Relaxed structures: amorphous B54Si22K15Al9 oxide

A learned potential made each cell by melting and quenching, and DFT then relaxed it at 0 K.

A cell of the glass, with its volume free (Al4B22K6O60Si9), relaxed in r2SCAN+rVV10:
101
Lattice="11.3555 0 0 0 11.3555 0 0 0 11.3555" pbc="T T T"
O 7.203 9.617 0.246
O 3.562 1.689 0.512
O 4.17 3.781 0.58
Si 10.787 2.823 0.783
O 9.55 3.761 0.762
K 10.013 6.356 0.989
O 4.177 9.101 1.007
O 7.259 7.009 1.186
O 8.409 0.01 1.265
B 4.5 2.517 1.346
K 7.199 4.437 1.297
O 5.928 2.118 1.428
K 4.55 6.504 1.411
B 7.562 10.278 1.38
O 10.588 1.402 1.623
O 0.788 3.415 1.585
B 3.787 9.405 2.199
Si 9.575 0.373 2.343
O 10.432 10.31 2.536
K 2.012 0.938 2.601
O 2.376 9.555 2.556
O 7.16 9.883 2.62
O 4.161 2.51 2.807
B 0.551 3.852 2.85
O 11.066 4.953 3.029
Si 5.701 2.007 3.056
B 1.727 8.523 3.131
O 2.332 7.297 3.224
O 4.592 9.611 3.339
O 8.769 5.399 3.481
O 0.442 8.685 3.608
B 11.102 9.852 3.604
O 5.825 0.546 3.679
Si 6.014 10.284 3.682
O 9.093 0.822 3.803
B 9.918 4.716 3.776
O 6.639 3.035 3.901
O 0.981 3.132 3.936
O 6.232 6.041 3.911
O 3.895 5.876 4.116
B 2.657 6.453 4.271
Si 7.652 5.767 4.64
O 9.927 3.686 4.675
B 5.085 6.329 4.666
O 11.117 10.616 4.793
B 7.16 3.21 5.165
O 6.538 9.918 5.168
Si 0.005 3.131 5.282
O 1.821 6.183 5.289
O 2.045 10.957 5.259
Al 9.768 0.609 5.387
O 8.286 6.974 5.495
O 7.454 4.457 5.607
O 10.534 6.201 5.639
B 0.847 10.57 5.727
O 11.072 1.677 5.826
O 5.175 7.001 5.793
B 3.161 0.155 5.883
B 9.596 7.204 5.866
O 7.385 2.115 5.993
O 4.307 10.834 5.966
Si 0.622 5.791 6.293
O 3.031 1.435 6.351
O 0.595 4.161 6.372
O 9.975 8.351 6.401
Si 5.767 10.344 6.538
B 6.357 1.59 6.73
O 5.195 2.322 6.83
O 9.286 11.165 6.804
O 3.001 8.395 7.039
O 0.581 10.112 6.984
O 6.432 0.318 7.245
Al 4.58 7.769 7.222
B 4.008 1.81 7.279
Al 10.087 9.759 7.344
O 5.63 9.168 7.585
O 0.825 6.388 7.757
Al 1.978 9.335 7.988
O 4.912 6.594 8.488
O 3.736 1.56 8.584
O 2.769 10.753 8.63
B 0.345 7.305 8.672
B 2.638 0.711 8.849
O 9.661 9.399 8.988
O 7.139 3.066 9.055
O 1.049 8.376 9.079
O 10.435 7.107 9.189
K 8.799 0.918 9.336
O 1.47 1.224 9.338
B 6.805 4.216 9.33
B 5.821 6.614 9.434
B 9.613 8.17 9.558
O 6.541 5.404 9.774
B 1.246 2.295 10.152
O 6.133 7.702 10.199
K 4.93 10.249 10.217
O 2.228 3.207 10.485
O 8.749 7.837 10.557
O 11.341 2.387 10.66
B 3.261 2.934 11.318
Si 7.313 7.98 11.323

A cell of the glass, with its volume free (Al4B22K6O60Si9), relaxed in r2SCAN+rVV10:
101
Lattice="11.2834 0 0 0 11.2834 0 0 0 11.2834" pbc="T T T"
O 3.074 3.655 0.168
K 1.08 6.993 0.326
O 9.823 8.026 0.365
Si 6.658 2.18 0.596
O 10.369 10.349 0.591
Si 0.105 0.319 0.675
Si 4.725 6.832 0.935
O 4.059 8.322 0.962
B 2.84 10.975 1.033
O 7.7 1.127 1.143
O 3.475 5.81 1.098
B 10.309 9.072 1.1
B 3.436 4.436 1.202
O 1.509 11.052 1.277
O 10.81 1.549 1.532
O 0.286 5.011 1.657
O 6.072 3.227 1.753
B 4.291 9.231 1.991
O 3.634 10.406 2.022
O 5.75 6.758 2.204
O 10.949 8.743 2.268
O 3.851 3.859 2.38
O 7.981 9.85 2.635
Al 7.8 0.296 2.678
B 5.052 3.256 2.652
O 9.879 3.493 3.038
Si 10.847 4.826 3.028
B 6.044 7.871 2.985
O 5.166 8.933 3.008
Si 10.33 1.921 3.07
O 6.295 0.731 3.411
O 9.13 0.995 3.536
B 8.155 8.881 3.551
O 9.815 5.995 3.685
O 7.2 7.863 3.686
K 7.422 5.069 3.754
O 5.162 2.78 3.938
Si 10.849 8.921 3.893
O 0.31 1.784 4.052
B 5.497 1.432 4.178
O 9.285 8.746 4.318
O 0.528 4.988 4.431
O 0.24 10.254 4.373
K 2.473 3.057 4.618
O 0.388 7.663 4.57
Si 10.872 6.276 4.944
Al 0.356 0.464 5.185
O 4.756 0.886 5.208
O 5.119 5.839 5.177
B 4.926 10.834 5.529
O 6.155 10.283 5.71
O 2.017 0.49 5.798
K 2.868 7.54 5.943
O 3.811 10.135 5.916
B 4.877 5.03 6.079
B 2.547 10.637 6.265
O 10.359 6.298 6.443
O 10.537 0.726 6.516
B 6.824 10.674 6.876
O 7.186 0.752 6.956
O 4.573 4.183 6.986
O 2.568 3.001 7.249
O 1.929 9.798 7.152
B 10.437 1.815 7.281
O 0.248 2.66 7.493
O 11.079 8.875 7.472
O 2.597 5.364 7.725
B 1.529 2.291 7.766
B 3.323 4.102 7.811
O 9.298 2.204 7.936
Al 10.62 7.261 7.895
B 0.73 9.722 7.855
O 6.909 9.839 7.901
K 4.55 1.4 8.063
Si 7.867 1.511 8.245
O 6.888 2.825 8.506
O 1.799 1.23 8.609
B 1.671 5.631 8.708
O 0.785 6.614 8.672
O 0.619 10.458 9.038
O 9.404 7.285 9.114
O 3.723 3.765 9.179
B 0.95 0.444 9.369
O 6.667 5.002 9.436
O 7.908 0.544 9.506
B 6.95 3.68 9.573
Al 7.052 10.296 9.586
O 1.735 4.851 9.897
B 2.858 4.086 10.16
O 5.422 10.673 10.164
B 6.686 5.957 10.433
O 7.712 8.984 10.449
O 0.406 0.999 10.501
Si 8.704 7.746 10.469
O 7.341 3.217 10.818
O 5.455 6.429 10.849
B 4.779 0.299 10.888
K 10.44 3.615 10.95
O 7.837 6.423 10.977
O 3.409 0.146 11.176
O 5.309 1.517 11.26

A cell of the glass, with its volume free (Al3B23K6O60Si9), relaxed in r2SCAN+rVV10:
101
Lattice="10.9771 0 0 0 10.9771 0 0 0 10.9771" pbc="T T T"
O 6.288 6.028 0.065
B 7.698 9.363 0.118
O 6.455 1.207 0.368
O 7.041 8.217 0.537
O 8.773 4.946 0.64
O 1.469 10.432 0.741
B 2.212 7.179 0.781
O 7.802 10.364 1.009
B 7.489 0.719 1.101
Si 7.203 5.096 1.052
O 6.362 3.725 1.167
O 2.69 6.012 1.257
B 2.515 9.695 1.256
O 2.466 8.349 1.426
O 3.554 10.436 1.707
O 8.168 1.481 2.005
K 2.639 2.047 1.978
B 9.108 5.331 2.068
O 10.018 6.448 2.108
O 7.671 5.698 2.496
B 3.428 5.965 2.452
B 4.599 10.388 2.637
O 10.715 2.103 2.726
O 1 4.067 2.682
O 4.417 6.86 2.665
B 10.747 3.512 2.75
O 9.562 4.169 2.821
O 5.311 9.253 2.912
O 9.747 10.637 3.032
Si 9.367 1.255 3.06
O 4.855 0.588 3.232
O 3.127 4.999 3.337
K 7.799 8.379 3.3
O 10.805 8.552 3.372
Si 10.716 6.921 3.49
B 1.711 4.851 3.726
B 10.605 9.843 3.742
Si 4.752 7.971 3.837
O 1.107 6.203 3.862
O 8.936 1.759 4.54
O 3.432 8.635 4.546
K 6.407 4.87 4.6
O 9.549 6.643 4.635
Al 4.81 1.408 4.74
O 3.441 2.469 4.683
O 0.267 10.412 4.818
O 5.809 7.423 4.867
O 1.751 4.133 4.996
O 6.359 2.105 5.093
B 2.964 3.568 5.346
Si 7.772 1.627 5.681
K 0.339 2.015 5.922
B 9.586 6.284 5.93
B 0.802 9.683 5.873
O 7.79 10.96 5.933
O 4.503 0.116 6.012
Al 3.515 9.566 5.976
O 0.076 8.574 6.248
O 3.654 4.047 6.46
O 1.925 10.101 6.452
O 8.463 5.867 6.596
O 10.743 6.309 6.715
O 8.216 2.423 6.995
B 0.396 7.481 7.005
B 7.28 10.352 7.031
O 7.688 9.071 7.318
K 4.759 6.283 7.389
O 4.141 8.817 7.434
Si 4.902 0.617 7.574
O 4.757 2.186 7.569
O 2.35 2.424 7.639
B 3.658 3.175 7.606
O 6.399 0.041 7.852
B 8.724 5.809 7.988
O 1.268 7.514 8.054
B 3.757 9.481 8.548
Al 8.179 3.027 8.642
O 8.836 4.665 8.635
O 8.859 7.053 8.629
O 0.381 1.749 8.704
Si 7.833 8.301 8.718
O 3.952 10.842 8.673
B 1.655 2.246 8.782
O 3.808 3.939 8.859
O 6.433 7.629 9.287
Si 1.565 8.26 9.444
O 6.692 3.134 9.535
O 9.21 2.048 9.649
O 3.08 8.822 9.553
B 10.381 1.434 9.666
O 0.534 9.488 9.701
B 3.497 3.151 9.918
O 8.28 9.388 9.855
O 2.185 2.633 10.015
K 0.035 4.839 10.422
O 10.688 0.518 10.641
O 1.455 7.125 10.6
B 6.555 7.281 10.631
B 0.578 10.453 10.684
O 4.37 2.729 10.871
Si 6.015 2.718 10.908

A cell of the glass, with its volume free (Al4B22K6O60Si9), relaxed in r2SCAN+rVV10:
101
Lattice="10.9746 0 0 0 10.9746 0 0 0 10.9746" pbc="T T T"
O 6.164 5.628 0.005
O 2.815 2.334 0.099
O 2.1 4.934 0.18
B 6.893 9.245 0.204
O 6.949 10.633 0.36
Si 1.062 6.043 0.59
O 2.682 8.795 0.647
B 5.19 5.541 0.95
Al 2.995 3.737 1.113
O 7.577 8.477 1.126
K 8.169 4.068 1.27
O 4.599 4.362 1.278
O 10.602 5.475 1.304
O 10.534 10.315 1.337
O 4.861 6.74 1.579
B 2.595 9.029 1.959
O 1.269 6.798 2.066
O 0.694 1.585 2.435
B 0.095 6.164 2.44
B 0.28 10.094 2.465
O 2.137 3.596 2.645
O 1.587 9.778 2.57
Si 7.625 8.667 2.723
B 1.072 2.866 2.881
O 3.556 8.628 2.884
Si 4.751 7.552 2.952
B 10.494 1.889 3.142
O 9.346 1.221 3.22
O 8.66 7.548 3.236
O 8.123 10.116 3.179
O 6.121 8.396 3.287
O 10.839 3.184 3.611
O 10.461 6.144 3.644
O 10.565 10.123 3.713
B 9.188 10.854 3.781
B 9.138 6.46 3.852
O 4.553 6.439 4.127
O 8.409 5.627 4.638
K 6.056 0.048 4.714
O 2.245 6.347 4.722
B 3.541 5.829 4.79
O 1.106 8.417 4.876
O 1.143 0.632 4.997
O 3.646 0.94 4.97
O 8.826 0.099 5.19
Si 0.824 9.993 5.244
B 2.004 7.533 5.359
O 3.743 4.728 5.559
B 2.377 0.647 5.722
K 0.206 4.721 5.772
B 3.805 1.847 5.981
O 6.32 4.801 5.977
Si 7.562 5.799 6.024
O 7.135 7.339 6.141
O 5.041 8.569 6.087
O 4.941 2.552 6.23
O 2.369 10.24 6.239
B 9.599 10.891 6.246
O 10.579 9.955 6.367
Si 4.964 4.146 6.505
O 2.704 7.753 6.537
B 6.289 8.368 6.517
O 2.643 1.764 6.728
O 8.645 5.343 7.141
Al 3.713 9.305 7.076
O 6.923 9.31 7.336
O 9.392 0.753 7.374
B 9.935 1.913 7.516
O 10.519 2.986 7.622
O 4.865 10.486 7.829
B 2.3 7.454 7.948
O 4.454 4.502 8.007
O 0.846 7.294 7.974
B 6.186 10.278 8.029
O 6.871 3.033 8.219
B 4.204 5.856 8.344
O 2.876 6.189 8.366
O 5.225 6.695 8.548
K 9.34 8.864 8.49
O 2.855 8.658 8.614
O 6.977 0.131 8.797
K 1.787 3.612 8.776
Si 8.864 5.404 8.759
O 10.47 5.628 8.964
B 0.382 6.658 9.074
K 4.755 1.817 9.187
B 7.568 3.093 9.296
O 8.068 6.687 9.286
O 8.542 4.071 9.612
Al 6.411 6.913 9.812
O 0.479 9.714 9.897
Al 2.23 9.47 10.078
O 2.802 0.158 10.183
O 9.269 0.18 10.179
Si 7.677 0.547 10.189
O 6.294 8.639 10.153
O 0.812 7.038 10.321
O 7.491 2.136 10.403
O 0.712 1.23 10.722
B 2.131 1.211 10.705
Si 10.759 10.855 10.779

A cell of the glass, with its volume free (Al3B22K7O59Si9), relaxed in r2SCAN+rVV10:
100
Lattice="11.1899 0 0 0 11.1899 0 0 0 11.1899" pbc="T T T"
Si 1.637 0.745 0.01
B 2.285 3.333 0.003
B 8.686 4.641 0.113
O 5.856 4.98 0.1
O 8.438 6.109 0.078
B 5.718 8.447 0.193
O 7.109 8.389 0.167
O 10.135 4.396 0.347
O 1.473 2.31 0.405
O 8.806 11.051 0.424
O 3.538 3.467 0.513
Si 10.337 10.862 0.945
B 6.471 4.141 0.954
O 10.777 9.302 0.972
O 7.832 4.047 1.113
Si 7.789 7.204 1.056
O 5.091 9.278 1.102
O 3.487 6.267 1.218
O 11.149 6.763 1.158
O 2.389 11.101 1.15
Si 10.987 5.175 1.463
O 1.355 4.728 1.667
O 5.772 3.343 1.883
Si 10.495 8.028 1.899
Si 4.18 3.114 1.983
O 8.895 7.86 2.033
O 6.632 6.717 2.124
Si 2.685 5.468 2.322
O 10.56 0.335 2.37
B 4.879 9.31 2.437
O 3.894 1.631 2.509
Si 3.015 0.268 2.612
O 10.177 4.999 2.878
O 3.54 4.227 2.983
O 4.038 10.244 2.992
B 6.252 7.322 3.315
O 11.079 8.168 3.406
O 5.446 8.44 3.352
O 2.391 6.469 3.602
O 1.87 0.367 3.709
K 7.616 4.261 3.722
Al 0.124 0.349 3.951
B 10.604 4.976 4.179
O 0.757 5.018 4.48
O 6.645 6.733 4.465
B 10.488 8.88 4.463
B 1.629 6.041 4.652
O 11.039 10.037 4.842
O 10.584 1.582 4.907
O 9.391 8.277 5.04
K 2.583 9.16 4.982
O 9.679 4.88 5.147
B 10.153 2.278 5.941
O 1.782 6.624 5.892
B 6.581 7.023 5.858
B 8.539 8.78 6.006
O 7.39 8.084 6.32
O 8.81 2.098 6.464
B 10.068 4.558 6.531
O 10.836 3.315 6.55
O 4.249 10.359 6.624
O 5.843 6.331 6.689
O 8.789 9.905 6.708
O 2.237 0.497 7.011
B 3.573 0.114 7.207
K 6.672 0.112 7.174
O 10.772 5.651 7.182
B 8.333 3.097 7.291
K 4.826 4.141 7.344
O 8.79 4.358 7.255
Si 1.105 6.102 7.316
B 1.201 10.954 7.51
O 11.151 0.259 7.701
O 1.519 9.604 7.8
O 2.083 4.958 7.932
K 4.17 8.008 8.026
Al 9.819 10.359 8.028
O 4.239 0.925 8.228
O 7.347 2.754 8.221
O 1.234 7.36 8.326
B 0.649 8.621 8.251
O 10.546 8.83 8.533
K 8.483 6.672 8.623
B 2.573 4.878 9.233
O 8.775 11.079 9.208
K 10.846 2.682 9.269
B 3.797 0.908 9.519
O 3.702 5.514 9.543
B 7.479 3.125 9.575
O 2.471 0.671 9.803
O 8.38 4.048 9.959
O 1.881 4.022 10.067
O 6.775 0.067 10.419
B 6.051 1.205 10.446
O 6.646 2.441 10.422
B 8.173 11.108 10.405
O 4.678 1.127 10.536
O 5.012 7.656 10.553
O 0.121 0.268 10.946
Al 4.509 6.032 11.022

A cell of the glass, with its volume free (Al4B22K6O60Si9), relaxed in r2SCAN+rVV10:
101
Lattice="11.1638 0 0 0 11.1638 0 0 0 11.1638" pbc="T T T"
O 6.868 7.525 0.024
O 4.03 10.877 0.18
Al 10.205 7.426 0.933
O 7.92 0.921 1.007
O 3.044 1.665 0.99
O 6.739 4.492 1.175
O 1.434 5.222 1.496
O 0.03 8.565 1.796
O 9.638 10.642 1.759
O 1.072 10.997 1.793
O 0.557 2.723 1.899
O 9.399 6.238 1.864
B 8.836 0.545 1.962
Al 1.706 1.42 2.101
Si 11.044 10.077 2.387
Si 0.835 4.127 2.587
K 4.971 0.806 2.84
Si 6.894 4.204 2.767
B 9.478 5.284 2.798
O 6.971 2.583 2.951
O 9.029 1.342 3.082
O 8.321 4.738 3.322
O 10.682 4.786 3.272
O 5.617 4.783 3.518
O 2.475 1.74 3.643
K 2.405 6.822 3.554
O 7.224 10.648 3.605
B 8.003 2.023 3.66
O 2.022 4.094 3.728
B 2.879 2.991 3.992
O 11.055 10.09 3.99
B 6.552 9.809 4.331
O 5.157 9.89 4.442
O 4.113 3.17 4.524
O 2.605 9.475 4.601
B 5.072 4.208 4.766
O 8.073 2.195 5.024
O 7.168 8.787 5.119
Al 0.986 9.531 5.199
Si 3.997 9.256 5.348
O 4.182 7.624 5.399
K 9.112 10.94 5.38
O 4.505 5.335 5.523
O 0.555 7.834 5.48
O 6.17 3.616 5.605
B 5.017 6.574 5.666
B 7.248 2.912 5.882
O 6.29 6.801 6.191
B 7.071 7.939 6.154
O 10.889 5.965 6.644
B 0.562 7.075 6.565
O 0.768 10.465 6.65
O 4.052 9.853 6.844
B 10.957 4.678 7.09
O 7.748 2.874 7.2
O 9.735 4.058 7.176
B 9.127 2.831 7.297
O 7.865 8.172 7.291
O 9.823 1.674 7.482
O 6.821 10.633 7.511
O 0.926 4.101 7.556
O 1.318 7.413 7.689
O 4.752 1.572 7.924
B 1.183 10.62 7.914
K 5.593 4.514 7.962
B 2.617 7.112 8.041
O 2.992 5.788 8.135
B 3.538 9.479 8.102
Si 7.842 9.582 8.136
O 9.327 10.251 8.104
O 3.234 3.278 8.355
O 3.539 8.041 8.355
Si 2.167 4.442 8.539
O 2.307 10.106 8.495
Al 5.689 0.262 8.556
Si 9.974 0.503 8.609
B 3.766 2.053 8.692
O 0.373 0.154 8.846
K 9.297 6.325 8.898
O 4.6 10.068 9.155
O 7.425 9.181 9.647
O 3.318 1.44 9.824
O 6.543 0.897 9.932
O 9.24 1.054 9.93
O 1.608 4.636 10.045
O 6.998 5.337 10.209
B 4.317 9.849 10.502
O 7.776 3.123 10.62
Si 7.835 1.465 10.663
O 4.888 6.301 10.686
B 6.253 6.422 10.737
B 7.854 8.349 10.656
K 1.222 9.445 10.755
O 0.06 6.62 10.884
B 3.927 7.274 10.862
O 2.627 6.901 11.039
O 9.135 8.256 10.991
O 4.211 8.598 11.013
B 3.469 0.986 11.097
B 7.194 4.255 11.084
Si 1.413 5.803 11.157
